Relaxed surfaces of Si (Ia-3)

Miller indices refer to the conventional cell with roughly a = 6.7 Å. A slab's termination, or an adsorbate's site, needn't be the most stable one. Unless it was free, the lattice is the bulk crystal's, which may come from another functional.

A (211) slab (Si32), relaxed in r2SCAN:
32
Lattice="5.7566 0 0 0 9.4005 0 0 0 24.5748" pbc="T T F"
Si 4.098 0.029 6.747
Si 3.429 5.671 7.403
Si 4.951 7.452 7.77
Si 5.274 1.671 7.95
Si 4.372 3.84 8.688
Si 1.513 1.396 9.102
Si 3.451 9.358 9.066
Si 3.066 6.926 9.471
Si 0.732 6.999 9.546
Si 0.45 4.69 9.926
Si 2.396 3.33 10.041
Si 5.339 0.952 10.477
Si 0.4 8.401 11.453
Si 3.447 6.11 11.729
Si 5.373 4.693 12.073
Si 2.686 2.349 12.207
Si 4.99 2.351 12.368
Si 2.302 0.007 12.502
Si 4.228 7.991 12.846
Si 1.519 5.699 13.122
Si 2.336 3.749 14.097
Si 5.28 1.37 14.533
Si 1.469 0.011 14.649
Si 1.187 7.102 15.029
Si 4.609 7.174 15.104
Si 0.406 3.305 15.473
Si 4.224 4.742 15.509
Si 3.303 0.861 15.886
Si 2.402 3.029 16.625
Si 2.725 6.649 16.804
Si 4.246 8.43 17.172
Si 3.578 4.671 17.828

A (211) slab (Si32), relaxed in r2SCAN with the first 16 atoms held:
32
Lattice="5.7566 0 0 0 9.4005 0 0 0 23.4817" pbc="T T F"
Si 4.224 3.754 9.574
Si 1.532 1.403 9.837
Si 3.451 0 10.12
Si 0.759 7.05 10.384
Si 3.078 7.05 10.384
Si 0.386 4.7 10.648
Si 2.305 3.297 10.931
Si 5.37 0.947 11.194
Si 0.386 8.454 12.287
Si 3.451 6.104 12.551
Si 5.37 4.7 12.834
Si 2.678 2.35 13.098
Si 4.997 2.35 13.098
Si 2.305 0 13.361
Si 4.224 7.997 13.644
Si 1.532 5.647 13.908
Si 5.497 5.977 7.003
Si 1.93 0.187 7.602
Si 1.152 2.409 7.609
Si 4.597 2.416 7.641
Si 4.237 0.134 7.933
Si 1.467 4.741 7.993
Si 0.241 7.97 8.15
Si 3.586 5.69 8.45
Si 2.171 3.711 15.032
Si 5.516 1.431 15.332
Si 4.29 4.66 15.488
Si 1.519 9.267 15.548
Si 1.16 6.984 15.841
Si 4.604 6.991 15.872
Si 3.827 9.213 15.88
Si 0.26 3.423 16.478

A (110) slab (Si24), relaxed in r2SCAN:
24
Lattice="5.7566 0 0 -1.9189 5.4274 0 0 0 27.8208" pbc="T T F"
Si 0.13 3.986 7.456
Si 4.342 2.338 8.208
Si 2.255 3.444 8.346
Si 4.762 0.142 9.148
Si 1.334 0.043 9.3
Si 1.591 2.252 10.258
Si -0.565 3.328 10.281
Si 4.236 0.306 11.487
Si 3.472 2.514 11.701
Si 0.374 0.511 12.906
Si 0.584 4.886 12.899
Si 0.755 2.688 13.789
Si 3.083 2.739 14.032
Si 3.254 0.542 14.922
Si 3.464 4.916 14.915
Si 0.366 2.913 16.12
Si -0.398 5.122 16.334
Si 4.403 2.099 17.539
Si 2.247 3.175 17.562
Si 2.504 5.385 18.521
Si -0.924 5.285 18.673
Si 1.582 1.984 19.474
Si -0.505 3.089 19.613
Si 3.707 1.441 20.365

A (111) slab (Si48), relaxed in r2SCAN:
48
Lattice="9.4005 0 0 4.7003 8.1411 0 0 0 24.4603" pbc="T T F"
Si 6.301 1.016 6.975
Si 2.43 2.176 6.975
Si 5.37 4.949 6.975
Si 4.7 2.714 7.092
Si 2.268 0.057 8.06
Si 8.217 1.935 8.06
Si 3.616 6.149 8.06
Si 0 0 8.546
Si 10.21 3.175 8.487
Si 7.045 5.853 8.487
Si 10.947 7.255 8.487
Si 9.401 5.427 8.899
Si 4.7 2.714 9.447
Si 3.254 0.897 10.012
Si 6.997 2.37 10.012
Si 3.85 4.874 10.012
Si 7.008 0.133 10.696
Si 1.311 2.006 10.696
Si 5.782 6.002 10.696
Si 0 0 10.936
Si 9.401 5.427 11.278
Si 7.991 3.506 11.82
Si 11.77 5.168 11.82
Si 8.441 7.609 11.82
Si 5.66 0.532 12.641
Si 2.331 2.974 12.641
Si 6.11 4.635 12.641
Si 4.7 2.714 13.182
Si 0 0 13.524
Si 8.319 2.139 13.764
Si 12.789 6.135 13.764
Si 7.093 8.008 13.764
Si 10.251 3.267 14.448
Si 7.104 5.771 14.448
Si 10.846 7.244 14.448
Si 9.401 5.427 15.013
Si 4.7 2.714 15.561
Si 0 0 15.914
Si 3.154 0.886 15.973
Si 7.056 2.288 15.973
Si 3.891 4.966 15.973
Si 10.485 1.993 16.401
Si 5.884 6.206 16.401
Si 11.833 8.084 16.401
Si 9.401 5.427 17.368
Si 8.731 3.192 17.486
Si 11.671 5.965 17.486
Si 7.8 7.125 17.486

A (532) slab (Si80), relaxed in r2SCAN:
80
Lattice="5.7566 0 0 -1.9189 23.6575 0 0 0 24.5183" pbc="T T F"
Si 0.261 22.651 6.493
Si -0.5 18.999 6.592
Si 1.146 20.578 7.293
Si 3.507 14.267 7.552
Si 4.223 6.267 7.728
Si -0.257 10.712 7.748
Si 3.418 0.452 7.832
Si 0.155 17.403 8.144
Si 3.33 10.326 8.378
Si 2.564 4.773 8.542
Si 2.977 8.046 8.61
Si -0.512 12.942 8.561
Si -0.327 22.338 8.796
Si 2.474 2.422 8.85
Si 4.136 16.042 8.948
Si -0.707 19.802 8.873
Si 5.384 0.06 8.987
Si 2.7 19.868 8.959
Si 1.682 13.753 9.072
Si 2.3 17.552 9.124
Si -0.498 9.414 9.878
Si 4.555 5.534 10.04
Si 0.481 1.888 10.131
Si 2.37 11.726 10.074
Si 4.237 3.185 10.235
Si 1.145 5.536 10.247
Si 1.37 7.891 10.26
Si 1.545 23.134 10.278
Si 4.435 12.659 10.813
Si -0.354 18.732 11.031
Si 2.38 21.068 10.976
Si 1.217 14.948 11.139
Si -1.132 14.997 11.114
Si 3.386 8.743 11.341
Si 0.395 11.109 11.322
Si 1.553 17.311 11.303
Si 4.189 6.696 12.115
Si -1.489 21.94 12.132
Si 0.766 0.649 12.173
Si 0.453 20.546 12.248
Si 3.072 0.597 12.346
Si 1.466 4.357 12.27
Si 3.408 2.962 12.386
Si 3.487 18.206 12.403
Si 0.366 7.592 13.215
Si 1.524 13.794 13.196
Si 4.29 16.16 13.177
Si 3.051 9.906 13.404
Si 0.702 9.954 13.38
Si 5.295 3.834 13.542
Si 2.273 6.17 13.487
Si 3.241 12.244 13.706
Si 0.374 1.769 14.24
Si 0.549 17.012 14.259
Si 0.774 19.367 14.271
Si 3.439 21.718 14.284
Si -0.451 13.177 14.444
Si 1.437 23.014 14.387
Si 3.12 19.369 14.478
Si 2.416 15.489 14.64
Si -0.381 7.35 15.394
Si 0.237 11.149 15.446
Si 4.211 1.185 15.531
Si 4.976 5.034 15.559
Si 2.626 5.101 15.645
Si 3.54 8.861 15.57
Si 2.246 2.565 15.723
Si -0.555 22.48 15.668
Si -1.058 16.856 15.909
Si 2.43 11.961 15.957
Si -0.645 20.13 15.976
Si 4.346 14.577 16.14
Si 1.764 7.5 16.375
Si 0.42 0.793 16.686
Si 2.175 14.191 16.77
Si 3.453 18.636 16.79
Si 4.169 10.636 16.966
Si 0.773 4.325 17.226
Si 2.419 5.904 17.926
Si 1.658 2.252 18.025

A (321) slab (Si96), relaxed in r2SCAN:
96
Lattice="11.5132 0 0 -1.9189 14.3595 0 0 0 25.4401" pbc="T T F"
Si 6.254 12.317 6.811
Si 7.372 10.308 7.713
Si 2.376 13.453 7.772
Si 1.517 1.626 8.054
Si 7.162 1.665 8.081
Si 5.368 5.177 8.224
Si 7.828 13.547 8.184
Si -0.332 5.214 8.34
Si 4.515 12.61 8.426
Si 9.01 11.619 8.706
Si 5.026 1.106 8.756
Si 10.928 1.124 8.78
Si 1.327 3.74 9.134
Si 7.075 3.792 9.113
Si 7.659 8.428 9.055
Si 3.497 4.595 9.626
Si 1.886 8.573 9.57
Si 9.263 4.603 9.68
Si 5.935 6.9 9.689
Si 4.19 8.53 9.773
Si 7.092 0.081 9.937
Si 0.16 6.926 9.854
Si 1.575 13.11 9.941
Si 4.676 10.829 9.992
Si 1.548 0.216 10.098
Si 9.805 8.361 10.062
Si 1.197 10.732 10.09
Si 7.009 10.651 10.117
Si -1.087 10.6 10.224
Si 7.357 13.061 10.44
Si 4.199 2.527 10.466
Si 9.965 2.509 10.461
Si 3.314 13.937 11.382
Si 0.442 3.299 11.524
Si 6.215 3.302 11.451
Si 9.325 13.855 11.488
Si 8.015 1.686 11.554
Si 2.284 1.77 11.698
Si 3.078 5.661 11.746
Si 8.802 5.605 11.848
Si 6.453 5.673 11.807
Si 0.736 5.652 11.877
Si 3.398 8.014 11.94
Si 1.432 9.394 12.093
Si 7.274 9.36 12.103
Si 4.243 11.892 12.073
Si 9.134 7.903 12.247
Si -1.44 11.779 12.234
Si 5.278 8.735 13.206
Si 6.217 12.61 13.193
Si 2.406 11.12 13.347
Si 8.077 11.154 13.337
Si -0.405 8.622 13.367
Si 0.439 12.5 13.5
Si 5.021 0.502 13.563
Si 8.468 0.549 13.592
Si 10.817 0.481 13.633
Si 2.679 0.493 13.694
Si 3.472 4.384 13.742
Si 5.315 2.855 13.916
Si 9.254 4.468 13.886
Si 11.054 2.852 13.989
Si 6.026 6.659 13.952
Si 0.524 6.576 14.058
Si 1.558 3.627 14.974
Si 7.305 3.645 14.979
Si 7.994 7.453 15
Si 4.925 9.914 15.216
Si 4.208 5.938 15.342
Si 2.641 9.782 15.35
Si 8.342 9.862 15.323
Si -0.838 9.685 15.448
Si 5.546 12.153 15.378
Si 10.178 6.074 15.503
Si 2.262 7.403 15.499
Si 3.678 13.588 15.586
Si -0.352 11.984 15.667
Si 2.26 1.559 15.814
Si 8.006 1.551 15.76
Si 9.416 13.614 15.751
Si 1.952 11.94 15.87
Si 4.429 2.415 16.306
Si 10.195 2.362 16.328
Si 7.692 12.085 16.385
Si 0.731 5.048 16.684
Si 6.341 5.03 16.66
Si 6.341 8.895 16.734
Si -0.677 7.904 17.014
Si 6.088 0.94 17.1
Si 0.389 0.977 17.217
Si 7.523 6.967 17.256
Si 4.24 4.528 17.386
Si 10.108 4.49 17.359
Si 1.462 7.06 17.668
Si 7.979 10.205 17.728
Si 9.097 8.197 18.629
